Relaxed surfaces of Ti3B4In (P-6m2)

Miller indices refer to the conventional cell with roughly a = 3.1 Å, c = 11.2 Å. A slab's termination, or an adsorbate's site, needn't be the most stable one. Unless it was free, the lattice is the bulk crystal's, which may come from another functional.

A (0001) slab (4 B, 1 In and 3 Ti atoms), relaxed in r2SCAN+rVV10 with the first 4 atoms held:
8
Lattice="3.0542 0 0 -1.5271 2.645 0 0 0 23.3483" pbc="T T F"
Ti 0 0 9.746
B 1.527 0.882 11.253
B 0 1.763 11.262
Ti 0 0 12.872
In 0 1.763 7.339
B 1.527 0.882 14.489
B 0 1.763 14.489
Ti 0 0 16.006
